Relaxed structures from a DFT study of interstitial H at the As core of the 30° Shockley partial in GaAs (F-43m)

They can include metastable forms and reference structures, such as a clean host or a free molecule. Learned potentials proposed many of the starting structures, and made any amorphous part.

The defect in the dipole's cell (As288Ga288H, charge +3), relaxed in r2SCAN:
577
Lattice="21.4436 -19.6645 0.9696 20.3312 19.6645 -0.8532 0 0 16.0337" pbc="T T T"
As 12.496 9.41 -0.362
Ga 28.726 10.24 -0.292
As 17.195 6.135 -0.188
As 24.154 6.123 -0.155
Ga 19.515 6.942 -0.155
Ga 26.458 6.941 -0.209
As 19.49 9.398 -0.17
As 26.431 9.395 -0.212
Ga 14.828 10.215 -0.238
Ga 21.806 10.209 -0.163
As 14.854 12.679 -0.212
Ga 24.122 13.487 -0.156
Ga 17.256 3.681 -0.119
Ga 24.218 3.669 -0.1
As 21.812 12.666 -0.127
Ga 17.184 13.487 -0.139
As 17.25 15.946 -0.051
As 24.162 15.942 -0.077
Ga 15.141 0.411 0.048
Ga 22.025 0.398 0.044
Ga 19.581 16.777 -0.023
As 12.871 -0.42 0.148
Ga 26.859 -2.865 0.238
Ga 12.951 -2.879 0.266
As 29.294 -6.941 0.402
As 31.638 -3.588 0.393
Ga 10.715 -6.211 0.454
Ga 31.62 -6.074 0.496
As 10.701 -3.788 0.486
As 8.396 -6.987 0.594
Ga 6.133 -2.877 0.723
Ga 33.992 -2.814 0.852
As 6.243 -0.418 0.917
Ga 3.974 0.421 0.959
As 41.213 -0.424 1.109
Ga 38.927 0.414 1.167
As 4.235 2.874 1.208
As 34.161 -0.37 1.287
Ga 6.601 3.662 1.288
As 6.648 6.13 1.379
Ga 34.488 3.748 1.498
As 34.53 6.19 1.537
Ga 8.991 6.923 1.559
Ga 11.328 10.251 1.618
As 11.419 2.797 1.7
As 32.191 2.99 1.67
As 13.687 6.129 1.721
Ga 29.908 7.002 1.668
As 29.893 9.443 1.692
As 9.447 -0.575 1.789
Ga 13.728 3.667 1.801
Ga 27.678 3.677 1.846
As 27.623 6.135 1.789
Ga 16.013 6.944 1.802
Ga 22.991 6.935 1.849
As 16 9.404 1.779
As 22.962 9.389 1.838
Ga 18.324 10.213 1.832
Ga 25.27 10.204 1.8
As 25.266 12.655 1.834
As 30.041 -0.413 1.949
As 18.43 2.859 1.906
As 25.382 2.852 1.907
Ga 20.743 3.669 1.918
As 20.679 6.123 1.857
As 18.34 12.672 1.868
Ga 20.661 13.489 1.886
As 23.217 -0.423 2.044
Ga 25.517 0.398 2.007
As 20.717 15.946 1.974
Ga 23.035 16.78 1.951
As 16.256 -0.409 2.093
Ga 11.612 0.357 2.123
Ga 18.558 0.408 2.057
As 18.728 -16.786 2.207
Ga 21.043 -15.956 2.175
As 21.042 -3.685 2.186
Ga 16.392 -2.861 2.207
Ga 23.355 -2.875 2.191
As 21.11 -13.501 2.255
Ga 16.501 -12.663 2.309
Ga 23.433 -12.686 2.267
As 16.505 -10.214 2.332
As 23.453 -10.228 2.293
Ga 18.815 -9.401 2.29
Ga 25.78 -9.422 2.339
As 25.77 -6.962 2.308
As 18.79 -6.949 2.27
Ga 14.149 -6.136 2.34
Ga 21.103 -6.139 2.257
As 14.094 -3.683 2.286
As 28.051 -3.684 2.282
Ga 30.369 -2.829 2.323
Ga 28.094 -6.143 2.381
Ga 32.164 0.648 2.38
As 30.452 -10.261 2.485
Ga 11.872 -9.415 2.451
As 11.85 -6.968 2.47
As 32.792 -6.934 2.534
Ga 9.525 -2.868 2.475
Ga 7.235 -6.188 2.615
As 7.255 -3.751 2.689
Ga 35.131 -6.152 2.751
As 35.187 -3.69 2.838
Ga 37.542 -2.891 2.929
Ga 7.576 0.392 2.937
As 2.852 -0.419 2.966
Ga 0.562 0.42 3.033
As 37.784 -0.436 3.151
Ga 35.501 0.364 3.254
As 7.786 2.838 3.309
As 35.616 2.854 3.458
Ga 10.157 3.593 3.615
As 10.166 6.079 3.6
Ga 33.378 6.999 3.552
As 12.495 9.41 3.648
Ga 31.084 3.844 3.682
As 31.053 6.261 3.678
Ga 12.492 6.932 3.7
Ga 28.735 10.228 3.715
As 14.925 2.853 3.842
As 28.841 2.858 3.838
As 17.188 6.127 3.821
Ga 26.463 6.946 3.797
As 19.488 9.394 3.838
As 26.433 9.398 3.795
Ga 14.825 10.22 3.772
Ga 21.805 10.208 3.846
As 14.846 12.687 3.799
As 21.917 2.851 3.929
Ga 17.247 3.671 3.892
Ga 24.219 3.667 3.906
As 24.159 6.122 3.851
Ga 19.509 6.937 3.854
As 21.814 12.666 3.881
Ga 17.177 13.489 3.873
Ga 24.127 13.486 3.853
As 24.174 15.945 3.937
Ga 22.054 0.399 4.036
Ga 28.91 0.373 3.975
As 17.234 15.948 3.969
Ga 19.563 16.777 3.988
As 19.757 -0.416 4.052
As 26.626 -0.428 4.051
Ga 15.055 0.405 4.084
As 22.189 -16.782 4.174
Ga 17.576 -15.96 4.224
Ga 24.523 -15.958 4.185
As 17.571 -3.685 4.204
As 24.531 -3.696 4.217
Ga 19.874 -2.868 4.179
As 12.742 -0.43 4.189
As 17.642 -13.503 4.298
As 24.591 -13.501 4.273
Ga 19.954 -12.681 4.264
Ga 26.926 -12.694 4.34
As 19.969 -10.225 4.291
Ga 15.349 -9.403 4.343
Ga 22.287 -9.413 4.292
As 15.324 -6.955 4.327
As 22.269 -6.957 4.269
Ga 24.589 -6.152 4.297
Ga 17.629 -6.137 4.273
Ga 12.931 -2.875 4.296
Ga 26.848 -2.874 4.253
As 13.047 -10.229 4.425
As 26.954 -10.229 4.356
As 29.298 -6.937 4.409
As 31.655 -3.585 4.398
Ga 29.287 -9.414 4.463
Ga 10.677 -6.137 4.481
Ga 31.626 -6.072 4.502
As 10.635 -3.675 4.503
As 8.388 -6.992 4.604
Ga 6.159 -2.904 4.728
Ga 34.033 -2.849 4.846
As 6.348 -0.438 4.893
Ga 32.243 0.646 4.863
Ga 4.053 0.422 4.969
As 41.157 -0.422 5.127
Ga 38.867 0.417 5.204
As 4.245 2.879 5.216
As 34.37 -0.433 5.28
Ga 6.596 3.689 5.288
As 6.646 6.148 5.386
Ga 34.507 3.753 5.471
As 34.537 6.192 5.538
As 32.226 2.971 5.638
Ga 8.989 6.93 5.565
Ga 11.327 10.254 5.626
As 11.382 2.784 5.713
As 13.676 6.114 5.732
Ga 29.903 7.003 5.706
As 29.892 9.44 5.712
Ga 13.717 3.646 5.812
Ga 27.671 3.679 5.826
As 27.618 6.136 5.797
Ga 16.006 6.934 5.81
As 15.996 9.396 5.785
As 22.96 9.386 5.846
Ga 18.321 10.206 5.839
Ga 25.268 10.197 5.81
As 25.258 12.647 5.848
As 30.236 -0.357 5.945
As 18.44 2.858 5.91
As 25.376 2.85 5.915
Ga 20.75 3.67 5.924
As 20.681 6.123 5.863
Ga 22.993 6.933 5.854
As 18.339 12.665 5.872
Ga 20.659 13.485 5.891
Ga 18.598 0.408 6.038
Ga 25.483 0.395 6.042
As 20.711 15.942 5.975
Ga 23.025 16.78 5.953
As 16.309 -0.42 6.052
As 23.194 -0.427 6.065
As 18.716 -16.784 6.219
Ga 21.034 -15.954 6.185
As 21.04 -3.688 6.196
Ga 16.413 -2.871 6.203
Ga 23.352 -2.878 6.201
As 21.105 -13.499 6.264
Ga 16.507 -12.662 6.312
Ga 23.429 -12.681 6.276
As 16.507 -10.214 6.34
As 23.454 -10.223 6.301
Ga 18.816 -9.402 6.298
Ga 25.782 -9.414 6.35
As 18.79 -6.951 6.279
As 25.777 -6.952 6.316
Ga 14.165 -6.161 6.337
Ga 21.102 -6.141 6.266
As 14.123 -3.711 6.272
As 28.074 -3.663 6.287
Ga 30.398 -2.793 6.321
Ga 11.624 0.375 6.253
Ga 11.88 -9.447 6.435
As 11.871 -7.011 6.428
Ga 28.104 -6.129 6.388
As 30.452 -10.256 6.494
As 32.788 -6.932 6.545
Ga 7.229 -6.211 6.629
Ga 9.531 -3.008 6.615
As 7.229 -3.772 6.721
Ga 35.126 -6.15 6.77
As 35.171 -3.686 6.873
Ga 37.52 -2.878 6.949
As 2.842 -0.417 6.937
Ga 0.562 0.424 7.008
Ga 7.338 0.429 6.982
As 37.699 -0.416 7.2
As 9.514 -0.618 7.259
Ga 35.402 0.443 7.337
As 7.758 2.85 7.311
As 35.594 2.903 7.477
Ga 10.152 3.598 7.636
As 10.156 6.081 7.608
Ga 33.376 6.983 7.56
Ga 31.083 3.726 7.671
As 31.071 6.177 7.678
Ga 12.488 6.931 7.708
As 12.493 9.408 7.655
Ga 28.725 10.222 7.726
As 14.95 2.854 7.846
As 28.812 2.879 7.838
As 17.196 6.134 7.828
Ga 26.457 6.935 7.808
As 19.488 9.396 7.847
As 26.428 9.386 7.805
Ga 14.826 10.214 7.779
As 14.851 12.677 7.805
Ga 28.993 0.432 7.912
As 21.917 2.85 7.94
Ga 17.262 3.681 7.895
Ga 24.22 3.668 7.916
As 24.153 6.12 7.861
Ga 19.515 6.941 7.861
Ga 21.804 10.206 7.854
As 21.805 12.662 7.891
Ga 17.181 13.486 7.877
Ga 24.114 13.477 7.863
As 24.137 15.932 7.944
As 26.694 -0.416 8.03
As 17.243 15.945 7.966
Ga 19.571 16.777 7.993
As 12.968 -0.459 8.141
As 19.741 -0.417 8.068
Ga 15.214 0.414 8.057
Ga 22.038 0.397 8.055
As 22.187 -16.781 8.178
Ga 17.574 -15.954 8.239
Ga 24.519 -15.954 8.19
As 17.571 -3.688 8.216
As 24.54 -3.689 8.224
Ga 19.873 -2.868 8.189
As 17.639 -13.497 8.31
As 24.589 -13.498 8.279
Ga 19.952 -12.678 8.275
As 19.97 -10.223 8.301
Ga 22.288 -9.41 8.302
As 15.323 -6.964 8.339
As 22.272 -6.954 8.278
Ga 17.628 -6.14 8.282
Ga 24.594 -6.146 8.305
Ga 12.992 -2.92 8.29
Ga 26.859 -2.866 8.254
Ga 26.924 -12.695 8.352
As 13.039 -10.238 8.434
As 26.953 -10.23 8.368
Ga 15.345 -9.414 8.353
As 29.293 -6.938 8.42
As 31.638 -3.586 8.41
Ga 29.285 -9.414 8.473
Ga 10.734 -6.308 8.471
Ga 31.62 -6.072 8.513
As 10.761 -3.9 8.483
As 8.395 -7.008 8.612
Ga 6.103 -2.903 8.741
Ga 33.992 -2.812 8.869
As 6.131 -0.431 8.904
Ga 3.893 0.443 8.997
As 41.196 -0.423 9.121
Ga 38.914 0.417 9.182
As 4.22 2.885 9.231
As 34.161 -0.368 9.302
Ga 6.589 3.677 9.309
As 6.641 6.139 9.401
Ga 34.487 3.749 9.517
As 34.529 6.19 9.556
Ga 8.986 6.926 9.579
Ga 11.327 10.252 9.634
As 11.433 2.808 9.698
As 32.19 2.989 9.689
As 13.691 6.131 9.735
Ga 29.907 6.992 9.685
As 29.895 9.43 9.709
As 9.577 -0.628 9.799
Ga 13.749 3.672 9.813
As 27.622 6.13 9.806
Ga 16.017 6.946 9.819
As 16 9.404 9.795
Ga 18.324 10.213 9.849
Ga 25.271 10.202 9.816
As 25.267 12.653 9.85
As 18.441 2.86 9.92
As 25.381 2.851 9.925
Ga 20.75 3.673 9.932
Ga 27.677 3.674 9.864
As 20.683 6.125 9.873
Ga 22.994 6.936 9.865
As 22.963 9.389 9.855
As 18.336 12.671 9.884
Ga 20.655 13.486 9.904
As 30.04 -0.413 9.968
Ga 25.516 0.397 10.025
As 20.703 15.943 9.99
Ga 23.016 16.775 9.971
As 16.316 -0.417 10.095
As 23.216 -0.423 10.064
Ga 11.771 0.39 10.076
Ga 18.601 0.411 10.069
As 18.722 -16.785 10.225
Ga 21.036 -15.952 10.193
As 21.044 -3.685 10.205
Ga 16.422 -2.87 10.219
Ga 23.356 -2.875 10.209
As 21.106 -13.498 10.272
Ga 16.501 -12.665 10.327
Ga 23.428 -12.683 10.286
As 23.451 -10.226 10.311
Ga 18.815 -9.402 10.308
As 18.791 -6.95 10.289
As 25.768 -6.96 10.327
Ga 21.104 -6.139 10.275
As 14.134 -3.713 10.301
As 28.05 -3.683 10.3
Ga 30.368 -2.829 10.341
As 16.505 -10.216 10.352
Ga 25.777 -9.419 10.36
Ga 14.17 -6.165 10.353
Ga 28.093 -6.142 10.399
Ga 9.569 -3.025 10.42
Ga 32.164 0.648 10.398
As 30.45 -10.26 10.503
Ga 11.887 -9.466 10.464
As 11.884 -7.033 10.477
As 32.791 -6.934 10.55
Ga 7.238 -6.196 10.631
As 7.254 -3.752 10.696
Ga 35.13 -6.152 10.768
Ga 7.463 0.397 10.807
As 35.185 -3.69 10.855
Ga 37.539 -2.89 10.947
As 2.796 -0.424 10.989
Ga 0.522 0.425 11.052
As 37.781 -0.435 11.17
Ga 35.498 0.366 11.274
As 7.807 2.814 11.3
As 35.613 2.856 11.478
Ga 10.187 3.584 11.634
As 10.168 6.072 11.612
Ga 33.379 6.994 11.578
Ga 31.083 3.842 11.702
As 31.052 6.26 11.698
Ga 12.495 6.932 11.715
As 12.495 9.409 11.663
Ga 28.735 10.223 11.73
As 17.196 6.132 11.837
Ga 26.463 6.945 11.814
As 26.433 9.396 11.812
Ga 14.825 10.221 11.788
As 14.845 12.687 11.816
As 14.944 2.859 11.855
As 21.917 2.852 11.948
As 28.84 2.858 11.857
Ga 17.261 3.678 11.905
Ga 24.218 3.668 11.924
As 24.159 6.122 11.868
Ga 19.515 6.941 11.87
As 19.491 9.397 11.855
Ga 21.807 10.21 11.862
As 21.815 12.667 11.896
Ga 17.176 13.489 11.891
Ga 24.127 13.485 11.868
As 24.174 15.942 11.944
Ga 28.908 0.373 11.994
As 17.232 15.948 11.987
Ga 19.559 16.776 12.008
As 12.837 -0.44 12.137
As 19.761 -0.414 12.081
As 26.624 -0.427 12.071
Ga 15.123 0.411 12.064
Ga 22.056 0.4 12.06
As 22.179 -16.78 12.193
Ga 17.574 -15.959 12.244
Ga 24.513 -15.952 12.208
As 17.577 -3.684 12.231
As 24.53 -3.695 12.237
Ga 19.879 -2.867 12.2
As 17.64 -13.502 12.318
As 24.586 -13.497 12.293
Ga 19.952 -12.68 12.284
As 19.967 -10.224 12.311
Ga 22.285 -9.412 12.312
As 22.267 -6.956 12.289
Ga 17.632 -6.137 12.294
Ga 24.588 -6.15 12.317
Ga 12.96 -2.898 12.291
Ga 26.847 -2.873 12.271
Ga 26.924 -12.698 12.366
As 26.954 -10.231 12.377
Ga 15.351 -9.406 12.366
As 15.328 -6.958 12.355
As 29.297 -6.938 12.427
As 31.655 -3.586 12.415
As 13.05 -10.234 12.459
Ga 29.287 -9.415 12.483
Ga 10.704 -6.202 12.464
Ga 31.625 -6.073 12.519
As 10.684 -3.756 12.459
As 8.394 -6.997 12.616
Ga 6.153 -2.885 12.737
H 9.284 -0.601 12.757
Ga 34.033 -2.849 12.865
As 6.315 -0.42 12.859
Ga 32.244 0.645 12.882
Ga 4.026 0.421 12.959
As 41.148 -0.423 13.156
Ga 38.86 0.416 13.228
As 4.246 2.873 13.229
As 34.37 -0.433 13.3
Ga 6.613 3.648 13.307
As 6.653 6.12 13.399
Ga 34.506 3.755 13.494
As 34.537 6.195 13.565
Ga 8.993 6.918 13.583
Ga 11.327 10.251 13.643
As 11.425 2.814 13.723
As 32.225 2.973 13.657
As 13.69 6.133 13.746
Ga 29.903 7.008 13.725
As 29.892 9.446 13.73
Ga 13.745 3.674 13.827
Ga 27.67 3.681 13.844
As 27.619 6.138 13.815
Ga 16.017 6.946 13.826
As 16.002 9.405 13.801
Ga 25.27 10.201 13.825
As 18.438 2.861 13.93
As 25.375 2.852 13.933
Ga 20.748 3.671 13.942
As 20.682 6.124 13.881
Ga 22.993 6.935 13.871
As 22.962 9.388 13.863
Ga 18.326 10.212 13.856
As 18.344 12.67 13.889
As 25.263 12.651 13.861
Ga 20.663 13.488 13.908
As 30.236 -0.357 13.962
As 20.72 15.944 13.991
Ga 23.037 16.78 13.966
As 16.29 -0.411 14.084
As 23.191 -0.425 14.089
Ga 18.584 0.41 14.064
Ga 25.48 0.397 14.063
As 18.713 -16.785 14.238
Ga 21.031 -15.954 14.206
As 21.038 -3.685 14.22
Ga 16.406 -2.864 14.223
Ga 23.35 -2.876 14.222
Ga 11.743 0.405 14.156
As 21.104 -13.499 14.283
Ga 16.506 -12.66 14.334
Ga 23.427 -12.68 14.297
As 23.454 -10.223 14.32
Ga 18.815 -9.4 14.319
As 25.777 -6.952 14.334
As 18.788 -6.948 14.303
Ga 21.101 -6.139 14.287
As 14.114 -3.696 14.3
As 28.074 -3.664 14.305
Ga 30.398 -2.793 14.339
As 9.537 -0.617 14.263
As 16.505 -10.212 14.365
Ga 25.782 -9.415 14.369
Ga 14.158 -6.148 14.358
Ga 28.105 -6.129 14.405
As 30.452 -10.265 14.509
Ga 11.877 -9.431 14.465
As 11.863 -6.99 14.462
Ga 9.555 -3.038 14.53
As 32.788 -6.934 14.562
Ga 7.231 -6.199 14.641
As 7.239 -3.76 14.72
Ga 35.126 -6.151 14.788
As 35.172 -3.688 14.89
Ga 37.521 -2.879 14.969
As 2.861 -0.42 14.952
Ga 0.576 0.421 15.029
Ga 7.425 0.4 14.976
As 37.7 -0.417 15.225
As 7.795 2.828 15.332
Ga 35.403 0.441 15.358
As 35.596 2.902 15.496
As 10.165 6.074 15.623
Ga 33.372 6.997 15.583
Ga 10.178 3.586 15.664
Ga 31.083 3.73 15.689
As 31.07 6.183 15.696
Ga 12.492 6.933 15.725
Ga 28.994 0.433 15.928
As 14.942 2.86 15.868
As 28.813 2.882 15.855
As 26.696 -0.415 16.047
As 21.914 2.851 15.959
As 19.724 -0.414 16.095
As 22.194 -16.783 16.193
Ga 24.528 -15.96 16.207
As 17.557 -3.679 16.24
As 24.54 -3.688 16.241
Ga 19.862 -2.866 16.21
Ga 17.575 -15.955 16.259
As 17.641 -13.498 16.328
As 24.594 -13.503 16.295
Ga 19.953 -12.679 16.294
As 19.971 -10.223 16.319
Ga 22.289 -9.41 16.32
As 22.273 -6.954 16.296
Ga 17.619 -6.132 16.303
Ga 24.594 -6.145 16.322
Ga 26.932 -12.707 16.365
As 26.956 -10.238 16.381
Ga 15.339 -9.401 16.374
As 15.311 -6.95 16.364
As 13.032 -10.218 16.465
Ga 29.287 -9.419 16.488
